Relaxed structures from a DFT study of these cases:
- the reaction Hf(HCOO)3* + F* + HCOOH(g) → Hf(HCOO)4* + HF(g) at a top Hf atom (originally bonded to 6 F) on amorphous HfF4
- the reaction Hf(HCOO)4* → Hf vacancy + Hf(HCOO)4(g) at a top Hf atom (originally bonded to 6 F) on amorphous HfF4
- the reaction Hf* + 4 F* → Hf vacancy + HfF4(g) at a top Hf atom (originally bonded to 6 F) on amorphous HfF4
- the reaction Hf* + 4 F* + 4 HCOOH(g) → Hf vacancy + Hf(HCOO)4(g) + 4 HF(g) at a top Hf atom (originally bonded to 6 F) on amorphous HfF4
- a top Hf atom (originally bonded to 6 F) carrying 3 HCOO (the surface has 3 F fewer) on amorphous HfF4
- a top Hf atom (originally bonded to 6 F) carrying 4 HCOO (the surface has 4 F fewer) on amorphous HfF4

They can include metastable forms and reference structures, such as a clean host or a free molecule. Learned potentials proposed many of the starting structures, and made any amorphous part.

A slab (C4F80H4Hf21O8), relaxed in r2SCAN+rVV10 with the first 41 atoms held:
117
Lattice="11.8 0 0 0 11.8 0 0 0 30" pbc="T T F"
F 5.717 9.584 6
F 1.492 7.548 6.907
F 9.397 2.659 7.144
F 1.214 11.111 7.293
F 5.964 4.958 7.647
F 2.848 3.16 7.697
F 9.274 11.02 7.718
F 5.382 11.571 7.737
F 3.58 6.214 7.822
F 3.494 8.928 7.803
Hf 5.394 9.531 7.841
F 5.854 7.575 8.051
F 11.416 1.073 8.326
F 5.754 2.096 8.572
F 0.294 3.442 8.555
F 7.288 9.639 8.612
F 8.407 6.707 8.658
Hf 2.073 7.484 8.687
Hf 10.201 2.698 8.822
F 10.072 4.825 8.817
F 11.653 7.276 8.796
F 3.118 0.094 8.944
F 1.584 5.478 9.087
Hf 5.205 5.897 9.073
Hf 1.021 11.507 9.11
F 1.482 9.423 9.271
Hf 2.189 3.504 9.42
Hf 8.826 10.73 9.517
Hf 5.036 0.693 9.615
F 9.318 0.978 9.594
F 9.474 8.8 9.646
Hf 9.971 6.732 9.745
F 4.931 10.3 9.732
F 11.016 10.793 9.744
F 8.427 3.249 9.844
F 3.878 7.447 9.807
F 1.375 1.622 9.867
F 7.02 11.754 9.894
F 3.743 4.77 10.005
F 3.712 2.307 10.123
F 6.196 4.356 10.172
F 6.201 6.864 10.597
F 10.884 2.778 10.862
F 1.608 7.377 10.9
F 10.915 5.328 10.988
F 6.029 1.913 11.113
F 1.727 11.191 11.116
F 1.325 3.808 11.305
F 8.656 6.611 11.311
F 11.011 7.749 11.321
F 4.155 0.235 11.483
F 7.429 8.92 11.468
Hf 7.335 3.395 11.566
F 9.031 11.044 11.578
F 8.434 1.655 11.986
F 11.307 0.412 12.063
F 9.142 4.076 12.198
Hf 7.038 7.31 12.447
Hf 11.375 3.986 12.467
F 6.864 5.177 12.464
F 2.286 9.208 12.537
Hf 0.737 7.777 12.709
F 0.658 5.724 12.799
Hf 2.88 11.137 12.776
F 11.494 9.547 12.913
F 4.686 10.098 12.862
F 5.092 6.964 12.953
Hf 9.702 0.501 13.086
F 2.419 1.361 13.051
F 10.571 2.396 13.436
F 6.673 2.812 13.406
F 4.21 4.451 13.501
F 2.518 6.921 13.634
F 1.196 3.409 13.751
F 8.437 6.808 13.849
F 10.844 7.263 13.816
F 4.622 1.445 13.916
F 6.727 8.782 13.902
F 9.482 10.494 13.994
F 1.23 11.129 13.966
F 6.637 11.555 14.044
F 10.477 4.868 14.091
Hf 3.121 2.816 14.407
F 8.451 1.27 14.583
Hf 4.053 6.24 14.723
F 0.94 8.564 14.695
F 10.987 0.358 14.761
F 3.48 10.844 14.753
F 4.315 8.363 14.929
Hf 5.418 10.108 14.871
Hf 11.442 10.175 14.997
Hf 6.469 1.657 15.194
O 6.116 6.185 15.199
F 2.824 4.64 15.37
Hf 9.822 6.356 15.416
F 4.909 2.977 15.659
O 7.547 3.514 15.654
O 10.038 8.519 15.755
F 2.416 1.891 15.867
F 5.297 0.053 15.985
O 0.084 6.143 16.029
C 8.626 3.532 16.29
O 9.403 4.523 16.309
C 6.692 6.591 16.262
O 7.924 6.735 16.387
F 6.325 9.427 16.411
F 3.805 6.552 16.581
C 9.463 9.325 16.613
F 0.669 10.349 16.568
O 9.837 10.495 16.612
F 7.167 1.3 16.927
H 8.93 2.656 16.872
H 6.058 6.834 17.121
C 11.622 6.38 17.252
H 8.685 8.932 17.268
O 10.434 6.642 17.57
H 0.623 6.355 17.998

A slab (C4F80H4Hf21O8), relaxed in r2SCAN+rVV10 with the first 41 atoms held:
117
Lattice="11.8 0 0 0 11.8 0 0 0 30" pbc="T T F"
F 5.717 9.584 6
F 1.492 7.548 6.907
F 9.397 2.659 7.144
F 1.214 11.111 7.293
F 5.964 4.958 7.647
F 2.848 3.16 7.697
F 9.274 11.02 7.718
F 5.382 11.571 7.737
F 3.58 6.214 7.822
F 3.494 8.928 7.803
Hf 5.394 9.531 7.841
F 5.854 7.575 8.051
F 11.416 1.073 8.326
F 5.754 2.096 8.572
F 0.294 3.442 8.555
F 7.288 9.639 8.612
F 8.407 6.707 8.658
Hf 2.073 7.484 8.687
Hf 10.201 2.698 8.822
F 10.072 4.825 8.817
F 11.653 7.276 8.796
F 3.118 0.094 8.944
F 1.584 5.478 9.087
Hf 5.205 5.897 9.073
Hf 1.021 11.507 9.11
F 1.482 9.423 9.271
Hf 2.189 3.504 9.42
Hf 8.826 10.73 9.517
Hf 5.036 0.693 9.615
F 9.318 0.978 9.594
F 9.474 8.8 9.646
Hf 9.971 6.732 9.745
F 4.931 10.3 9.732
F 11.016 10.793 9.744
F 8.427 3.249 9.844
F 3.878 7.447 9.807
F 1.375 1.622 9.867
F 7.02 11.754 9.894
F 3.743 4.77 10.005
F 3.712 2.307 10.123
F 6.196 4.356 10.172
F 6.235 6.88 10.535
F 10.861 2.75 10.879
F 1.52 7.351 10.876
F 10.904 5.326 11.005
F 6.023 1.935 11.138
F 1.73 11.302 11.109
F 1.286 3.787 11.31
F 8.667 6.556 11.282
F 10.937 7.785 11.422
F 7.454 8.906 11.397
F 4.218 0.236 11.522
Hf 7.348 3.383 11.559
F 9.003 11.018 11.557
F 8.397 1.65 12.074
F 11.196 0.276 12.183
F 9.158 4.079 12.238
F 6.877 5.197 12.409
Hf 7.071 7.296 12.372
F 2.109 9.269 12.382
Hf 11.323 3.934 12.495
Hf 0.714 7.784 12.719
Hf 2.887 11.125 12.749
F 0.614 5.696 12.827
F 4.511 9.879 12.753
F 5.121 6.986 12.855
F 2.555 1.386 13.115
Hf 9.572 0.358 13.198
F 11.403 9.491 13.292
F 4.15 4.549 13.376
F 2.572 6.959 13.39
F 6.547 11.346 13.39
F 10.527 2.329 13.489
F 6.713 3.005 13.455
F 1.129 3.347 13.755
F 8.509 6.76 13.775
F 6.806 8.676 13.847
F 11.016 7.186 14.034
F 8.978 10.514 14.045
F 1.351 11.089 14.024
F 4.725 1.694 14.107
F 10.468 4.81 14.224
Hf 3.101 2.979 14.377
Hf 4.047 6.354 14.61
Hf 5.608 10.171 14.615
F 8.233 1.244 14.72
F 1.243 8.527 14.705
F 3.771 11.114 14.663
F 10.896 0.054 14.792
F 4.349 8.424 14.817
O 6.11 6.213 15.128
F 2.649 4.858 15.168
Hf 6.441 2.079 15.318
Hf 9.739 6.356 15.4
Hf 11.793 10.073 15.374
F 4.896 3.502 15.578
O 7.838 3.725 15.634
F 5.956 0.125 15.737
O 9.751 8.481 15.711
F 2.556 2.152 15.958
C 6.65 6.586 16.211
F 6.358 9.458 16.248
O 7.892 6.647 16.382
C 8.732 3.717 16.518
F 3.777 6.622 16.479
C 9.354 9.369 16.546
F 1.093 11.056 16.528
O 9.568 4.647 16.652
O 11.351 6.552 16.663
O 10.062 10.374 16.724
H 6.006 6.867 17.049
O 0.331 8.625 17.023
H 8.407 9.236 17.074
F 6.561 2.106 17.216
H 8.803 2.878 17.22
C 0.317 7.405 17.226
H 1.012 6.992 17.967

A slab (C4F80H4Hf21O8), relaxed in r2SCAN+rVV10 with the first 41 atoms held:
117
Lattice="11.8 0 0 0 11.8 0 0 0 30" pbc="T T F"
F 5.717 9.584 6
F 1.492 7.548 6.907
F 9.397 2.659 7.144
F 1.214 11.111 7.293
F 5.964 4.958 7.647
F 2.848 3.16 7.697
F 9.274 11.02 7.718
F 5.382 11.571 7.737
F 3.58 6.214 7.822
F 3.494 8.928 7.803
Hf 5.394 9.531 7.841
F 5.854 7.575 8.051
F 11.416 1.073 8.326
F 5.754 2.096 8.572
F 0.294 3.442 8.555
F 7.288 9.639 8.612
F 8.407 6.707 8.658
Hf 2.073 7.484 8.687
Hf 10.201 2.698 8.822
F 10.072 4.825 8.817
F 11.653 7.276 8.796
F 3.118 0.094 8.944
F 1.584 5.478 9.087
Hf 5.205 5.897 9.073
Hf 1.021 11.507 9.11
F 1.482 9.423 9.271
Hf 2.189 3.504 9.42
Hf 8.826 10.73 9.517
Hf 5.036 0.693 9.615
F 9.318 0.978 9.594
F 9.474 8.8 9.646
Hf 9.971 6.732 9.745
F 4.931 10.3 9.732
F 11.016 10.793 9.744
F 8.427 3.249 9.844
F 3.878 7.447 9.807
F 1.375 1.622 9.867
F 7.02 11.754 9.894
F 3.743 4.77 10.005
F 3.712 2.307 10.123
F 6.196 4.356 10.172
F 6.201 6.862 10.597
F 10.87 2.758 10.86
F 1.589 7.387 10.893
F 10.925 5.319 10.976
F 6.031 1.935 11.145
F 1.726 11.199 11.115
F 1.333 3.765 11.308
F 8.652 6.572 11.299
F 10.988 7.744 11.321
F 4.162 0.212 11.491
F 7.464 8.908 11.473
Hf 7.35 3.417 11.558
F 9.022 11.068 11.571
F 8.407 1.669 12.024
F 11.302 0.384 12.075
F 9.157 4.093 12.214
Hf 11.38 3.98 12.456
F 6.851 5.175 12.456
Hf 7.061 7.297 12.45
F 2.237 9.208 12.531
F 0.715 5.696 12.74
Hf 0.707 7.75 12.722
Hf 2.861 11.115 12.782
F 11.439 9.528 12.933
F 4.631 10.023 12.859
F 2.394 1.345 13.033
F 5.112 6.972 12.972
Hf 9.699 0.503 13.091
F 10.557 2.381 13.432
F 4.142 4.472 13.42
F 6.695 2.9 13.459
F 2.518 6.937 13.637
F 1.175 3.384 13.748
F 8.429 6.811 13.849
F 10.845 7.173 13.799
F 4.6 1.433 13.86
F 6.739 8.787 13.895
F 6.564 11.536 13.918
F 9.416 10.518 13.985
F 1.243 11.09 14.006
F 10.65 4.813 14.135
Hf 3.088 2.842 14.35
F 8.374 1.266 14.617
Hf 4.049 6.234 14.717
F 0.915 8.554 14.684
F 10.965 0.331 14.765
Hf 5.435 10.061 14.848
F 3.568 10.944 14.767
F 4.292 8.37 14.932
Hf 6.383 1.622 15.04
Hf 11.388 10.131 15.005
O 6.109 6.159 15.22
O 8.441 4.291 15.302
F 2.805 4.644 15.337
F 4.926 3.064 15.488
Hf 9.802 6.225 15.455
O 9.949 8.484 15.648
F 2.494 1.892 15.842
F 5.516 0.037 16.024
O 0.099 6.327 16.054
C 9.193 3.769 16.171
C 6.688 6.493 16.31
F 6.307 9.382 16.405
H 9.067 2.734 16.493
O 7.916 6.645 16.453
C 9.397 9.255 16.541
F 3.789 6.546 16.569
F 0.613 10.287 16.579
O 9.777 10.429 16.584
O 10.118 4.461 16.678
F 6.989 2.089 16.76
H 6.047 6.669 17.182
C 11.622 6.663 17.245
H 8.628 8.847 17.198
O 10.416 6.839 17.556
H 0.624 6.799 17.978
